Relaxed surfaces of Ca3AsP2 (P-62m)

Miller indices refer to the conventional cell with roughly a = 7.7 Å, c = 5.8 Å. A slab's termination, or an adsorbate's site, needn't be the most stable one. Unless it was free, the lattice is the bulk crystal's, which may come from another functional.

A (10-10) slab with O added as an adsorbate (4 As, 12 Ca, 1 O and 8 P atoms), relaxed in r2SCAN+rVV10 with the first 16 atoms held:
25
Lattice="5.7579 0 0 0 7.6979 0 0 0 26.4731" pbc="T T F"
Ca 2.879 1.731 6.468
P 1.128 3.811 6.507
P 4.63 3.811 6.507
Ca 0 6.256 6.642
Ca 2.879 4.886 8.639
As 1.655 7.69 8.561
As 4.103 7.69 8.561
Ca 0 2.465 8.721
Ca 0 6.459 10.721
P 1.157 3.849 10.947
P 4.601 3.849 10.947
Ca 2.879 1.382 11.019
P 1.157 0 13.026
P 4.601 0 13.026
Ca 2.879 5.231 12.954
Ca 0 2.61 13.252
Ca 0.017 6.294 15.196
As 4.138 3.781 15.399
As 1.627 3.872 15.372
Ca 2.844 1.03 15.456
Ca 0.035 2.428 17.396
O 1.801 1.223 17.484
Ca 3.026 5.429 17.487
P 4.789 7.557 17.528
P 1.21 7.376 17.613

A (10-10) slab with O added as an adsorbate (4 As, 12 Ca, 1 O and 8 P atoms), relaxed in r2SCAN+rVV10 with the first 16 atoms held:
25
Lattice="5.7579 0 0 0 7.6979 0 0 0 26.4731" pbc="T T F"
Ca 2.879 1.731 6.468
P 1.128 3.811 6.507
P 4.63 3.811 6.507
Ca 0 6.256 6.642
Ca 2.879 4.886 8.639
As 1.655 7.69 8.561
As 4.103 7.69 8.561
Ca 0 2.465 8.721
Ca 0 6.459 10.721
P 1.157 3.849 10.947
P 4.601 3.849 10.947
Ca 2.879 1.382 11.019
P 1.157 0 13.026
P 4.601 0 13.026
Ca 2.879 5.231 12.954
Ca 0 2.61 13.252
Ca 5.755 6.309 15.221
Ca 2.881 1.073 15.324
As 4.142 3.834 15.44
As 1.63 3.86 15.4
P 1.097 0.107 17.291
P 4.672 0.031 17.524
Ca 0.024 2.573 17.484
Ca 2.842 5.63 17.509
O 4.286 6.682 18.675

A (10-10) slab with O added as an adsorbate (4 As, 12 Ca, 1 O and 8 P atoms), relaxed in r2SCAN+rVV10 with the first 16 atoms held:
25
Lattice="5.7579 0 0 0 7.6979 0 0 0 26.4731" pbc="T T F"
Ca 2.879 1.731 6.468
P 1.128 3.811 6.507
P 4.63 3.811 6.507
Ca 0 6.256 6.642
Ca 2.879 4.886 8.639
As 1.655 7.69 8.561
As 4.103 7.69 8.561
Ca 0 2.465 8.721
Ca 0 6.459 10.721
P 1.157 3.849 10.947
P 4.601 3.849 10.947
Ca 2.879 1.382 11.019
P 1.157 0 13.026
P 4.601 0 13.026
Ca 2.879 5.231 12.954
Ca 0 2.61 13.252
As 1.686 3.757 15.254
Ca 2.969 1.001 15.367
As 4.055 3.878 15.375
Ca 0.085 6.295 15.406
O 1.114 4.52 16.843
Ca 0.011 2.599 17.406
P 4.715 0.03 17.542
P 1.217 0.2 17.481
Ca 2.824 5.704 17.689

A (10-10) slab with O added as an adsorbate (4 As, 12 Ca, 1 O and 8 P atoms, net moment 0.9 μB), relaxed in r2SCAN+rVV10 with the first 16 atoms held:
25
Lattice="5.7579 0 0 0 7.6979 0 0 0 26.4731" pbc="T T F"
Ca 2.879 1.731 6.468
P 1.128 3.811 6.507
P 4.63 3.811 6.507
Ca 0 6.256 6.642
Ca 2.879 4.886 8.639
As 1.655 7.69 8.561
As 4.103 7.69 8.561
Ca 0 2.465 8.721
Ca 0 6.459 10.721
P 1.157 3.849 10.947
P 4.601 3.849 10.947
Ca 2.879 1.382 11.019
P 1.157 0 13.026
P 4.601 0 13.026
Ca 2.879 5.231 12.954
Ca 0 2.61 13.252
Ca 0.009 6.236 15.228
Ca 2.858 1.155 15.301
As 4.088 3.855 15.273
As 1.615 3.847 15.453
P 4.706 0.157 17.285
P 1.04 0.142 17.365
Ca 5.54 2.881 17.829
Ca 3.054 5.441 17.838
O 4.347 4.217 18.746

A (10-10) slab with S added as an adsorbate (4 As, 12 Ca, 8 P and 1 S atoms), relaxed in r2SCAN+rVV10 with the first 16 atoms held:
25
Lattice="5.7579 0 0 0 7.6979 0 0 0 26.4731" pbc="T T F"
Ca 2.879 1.731 6.468
P 1.128 3.811 6.507
P 4.63 3.811 6.507
Ca 0 6.256 6.642
Ca 2.879 4.886 8.639
As 1.655 7.69 8.561
As 4.103 7.69 8.561
Ca 0 2.465 8.721
Ca 0 6.459 10.721
P 1.157 3.849 10.947
P 4.601 3.849 10.947
Ca 2.879 1.382 11.019
P 1.157 0 13.026
P 4.601 0 13.026
Ca 2.879 5.231 12.954
Ca 0 2.61 13.252
Ca 2.817 1.179 15.12
As 1.671 3.892 15.336
Ca 0.059 6.307 15.304
As 4.179 3.798 15.479
P 1.39 0.205 17.247
Ca 0.205 2.753 17.636
Ca 2.909 5.556 17.675
P 5.573 6.697 18.156
S 0.689 4.968 19.187

A (10-10) slab with S added as an adsorbate (4 As, 12 Ca, 8 P and 1 S atoms, net moment 1.3 μB), relaxed in r2SCAN+rVV10 with the first 16 atoms held:
25
Lattice="5.7579 0 0 0 7.6979 0 0 0 26.4731" pbc="T T F"
Ca 2.879 1.731 6.468
P 1.128 3.811 6.507
P 4.63 3.811 6.507
Ca 0 6.256 6.642
Ca 2.879 4.886 8.639
As 1.655 7.69 8.561
As 4.103 7.69 8.561
Ca 0 2.465 8.721
Ca 0 6.459 10.721
P 1.157 3.849 10.947
P 4.601 3.849 10.947
Ca 2.879 1.382 11.019
P 1.157 0 13.026
P 4.601 0 13.026
Ca 2.879 5.231 12.954
Ca 0 2.61 13.252
Ca 0 6.22 15.12
As 1.608 3.827 15.346
As 4.149 3.828 15.343
Ca 2.879 1.201 15.789
P 1.047 7.326 17.549
P 4.713 7.327 17.549
Ca 2.881 5.064 17.728
Ca 0 2.404 17.823
S 2.886 2.547 18.552

A (10-10) slab with S added as an adsorbate (4 As, 12 Ca, 8 P and 1 S atoms), relaxed in r2SCAN+rVV10 with the first 16 atoms held:
25
Lattice="5.7579 0 0 0 7.6979 0 0 0 26.4731" pbc="T T F"
Ca 2.879 1.731 6.468
P 1.128 3.811 6.507
P 4.63 3.811 6.507
Ca 0 6.256 6.642
Ca 2.879 4.886 8.639
As 1.655 7.69 8.561
As 4.103 7.69 8.561
Ca 0 2.465 8.721
Ca 0 6.459 10.721
P 1.157 3.849 10.947
P 4.601 3.849 10.947
Ca 2.879 1.382 11.019
P 1.157 0 13.026
P 4.601 0 13.026
Ca 2.879 5.231 12.954
Ca 0 2.61 13.252
Ca 2.916 1.149 15.161
Ca 5.736 6.324 15.294
As 1.637 3.821 15.389
As 4.134 3.905 15.407
P 4.47 0.288 17.246
Ca 0.024 2.785 17.611
Ca 2.962 5.595 17.662
P 0.667 7.313 17.871
S 0.335 5.324 18.838

A (10-10) slab (4 As, 12 Ca and 8 P atoms), relaxed in r2SCAN+rVV10 with the first 16 atoms held:
24
Lattice="5.7579 0 0 0 7.6979 0 0 0 26.4731" pbc="T T F"
Ca 2.879 1.731 6.468
P 1.128 3.811 6.507
P 4.63 3.811 6.507
Ca 0 6.256 6.642
Ca 2.879 4.886 8.639
As 1.655 7.69 8.561
As 4.103 7.69 8.561
Ca 0 2.465 8.721
Ca 0 6.459 10.721
P 1.157 3.849 10.947
P 4.601 3.849 10.947
Ca 2.879 1.382 11.019
P 1.157 0 13.026
P 4.601 0 13.026
Ca 2.879 5.231 12.954
Ca 0 2.61 13.252
Ca 2.876 1.048 15.333
Ca 5.757 6.333 15.258
As 1.624 3.844 15.42
As 4.131 3.844 15.416
Ca 5.755 2.401 17.361
Ca 2.877 5.574 17.497
P 1.135 7.661 17.48
P 4.618 7.66 17.477
